Relaxed structures: Co4ZnGa3

In Co4ZnGa3, every Co atom was replaced by Fe, Cu or Ir. Each began in the structure of Co4ZnGa3, and the atoms and the lattice relaxed within its symmetry.

Co4ZnGa3 (R-3m), relaxed in r2SCAN:
{"group": "R-3m", "cell": {"a": 4.015, "c": 19.68}, "sites": [["Co", "6c", 0, 0, 0.1264], ["Co", "6c", 0, 0, 0.3765], ["Ga", "3b", 0, 0, 0.5], ["Ga", "6c", 0, 0, 0.2522], ["Zn", "3a", 0, 0, 0]]}

Co4ZnGa3 (R-3m), relaxed in HSE06:
{"group": "R-3m", "cell": {"a": 4.014, "c": 19.669}, "sites": [["Co", "6c", 0, 0, 0.1266], ["Co", "6c", 0, 0, 0.3768], ["Ga", "3b", 0, 0, 0.5], ["Ga", "6c", 0, 0, 0.2524], ["Zn", "3a", 0, 0, 0]]}

Co4ZnGa3 (R-3m), relaxed in HSE03:
{"group": "R-3m", "cell": {"a": 4.018, "c": 19.689}, "sites": [["Co", "6c", 0, 0, 0.1266], ["Co", "6c", 0, 0, 0.3768], ["Ga", "3b", 0, 0, 0.5], ["Ga", "6c", 0, 0, 0.2524], ["Zn", "3a", 0, 0, 0]]}

Fe4ZnGa3 (R-3m), spin-polarized, relaxed in HSE06:
{"group": "R-3m", "cell": {"a": 4.368, "c": 19.821}, "sites": [["Fe", "6c", 0, 0, 0.1288], ["Fe", "6c", 0, 0, 0.3771], ["Ga", "3b", 0, 0, 0.5], ["Ga", "6c", 0, 0, 0.2533], ["Zn", "3a", 0, 0, 0]]}

Fe4ZnGa3 (R-3m), spin-polarized, relaxed in HSE03:
{"group": "R-3m", "cell": {"a": 4.371, "c": 19.854}, "sites": [["Fe", "6c", 0, 0, 0.1288], ["Fe", "6c", 0, 0, 0.3771], ["Ga", "3b", 0, 0, 0.5], ["Ga", "6c", 0, 0, 0.2533], ["Zn", "3a", 0, 0, 0]]}

Cu4ZnGa3 (R-3m), unstable to distortion according to a learned potential, relaxed in PBEsol:
{"group": "R-3m", "cell": {"a": 4.192, "c": 20.453}, "sites": [["Cu", "6c", 0, 0, 0.125], ["Cu", "6c", 0, 0, 0.3755], ["Ga", "3b", 0, 0, 0.5], ["Ga", "6c", 0, 0, 0.2524], ["Zn", "3a", 0, 0, 0]]}

Cu4ZnGa3 (R-3m), unstable to distortion according to a learned potential, relaxed in HSE06:
{"group": "R-3m", "cell": {"a": 4.247, "c": 20.781}, "sites": [["Cu", "6c", 0, 0, 0.1252], ["Cu", "6c", 0, 0, 0.3759], ["Ga", "3b", 0, 0, 0.5], ["Ga", "6c", 0, 0, 0.2527], ["Zn", "3a", 0, 0, 0]]}

Cu4ZnGa3 (R-3m), unstable to distortion according to a learned potential, relaxed in HSE03:
{"group": "R-3m", "cell": {"a": 4.255, "c": 20.809}, "sites": [["Cu", "6c", 0, 0, 0.1251], ["Cu", "6c", 0, 0, 0.3758], ["Ga", "3b", 0, 0, 0.5], ["Ga", "6c", 0, 0, 0.2526], ["Zn", "3a", 0, 0, 0]]}

Ir4ZnGa3 (R-3m), relaxed in PBEsol:
{"group": "R-3m", "cell": {"a": 4.253, "c": 20.844}, "sites": [["Ga", "3b", 0, 0, 0.5], ["Ga", "6c", 0, 0, 0.2524], ["Ir", "6c", 0, 0, 0.1267], ["Ir", "6c", 0, 0, 0.3768], ["Zn", "3a", 0, 0, 0]]}

Ir4ZnGa3 (R-3m), relaxed in HSE06:
{"group": "R-3m", "cell": {"a": 4.261, "c": 20.879}, "sites": [["Ga", "3b", 0, 0, 0.5], ["Ga", "6c", 0, 0, 0.2526], ["Ir", "6c", 0, 0, 0.1269], ["Ir", "6c", 0, 0, 0.377], ["Zn", "3a", 0, 0, 0]]}

Ir4ZnGa3 (R-3m), relaxed in HSE03:
{"group": "R-3m", "cell": {"a": 4.264, "c": 20.897}, "sites": [["Ga", "3b", 0, 0, 0.5], ["Ga", "6c", 0, 0, 0.2526], ["Ir", "6c", 0, 0, 0.1269], ["Ir", "6c", 0, 0, 0.3771], ["Zn", "3a", 0, 0, 0]]}

Cu4ZnGa3 (R-3m), held on the lattice of Co4ZnGa3, relaxed in r2SCAN:
{"group": "R-3m", "cell": {"a": 4.015, "c": 19.68}, "sites": [["Cu", "6c", 0, 0, 0.1253], ["Cu", "6c", 0, 0, 0.3757], ["Ga", "3b", 0, 0, 0.5], ["Ga", "6c", 0, 0, 0.2523], ["Zn", "3a", 0, 0, 0]]}

Cu4ZnGa3 (R-3m), held on the lattice of Co4ZnGa3, relaxed in PBEsol:
{"group": "R-3m", "cell": {"a": 4.008, "c": 19.644}, "sites": [["Cu", "6c", 0, 0, 0.1253], ["Cu", "6c", 0, 0, 0.3757], ["Ga", "3b", 0, 0, 0.5], ["Ga", "6c", 0, 0, 0.2523], ["Zn", "3a", 0, 0, 0]]}

Cu4ZnGa3 (R-3m), held on the lattice of Co4ZnGa3, relaxed in HSE06:
{"group": "R-3m", "cell": {"a": 4.014, "c": 19.669}, "sites": [["Cu", "6c", 0, 0, 0.1254], ["Cu", "6c", 0, 0, 0.3757], ["Ga", "3b", 0, 0, 0.5], ["Ga", "6c", 0, 0, 0.2523], ["Zn", "3a", 0, 0, 0]]}

Cu4ZnGa3 (R-3m), held on the lattice of Co4ZnGa3, relaxed in HSE03:
{"group": "R-3m", "cell": {"a": 4.018, "c": 19.689}, "sites": [["Cu", "6c", 0, 0, 0.1254], ["Cu", "6c", 0, 0, 0.3757], ["Ga", "3b", 0, 0, 0.5], ["Ga", "6c", 0, 0, 0.2523], ["Zn", "3a", 0, 0, 0]]}
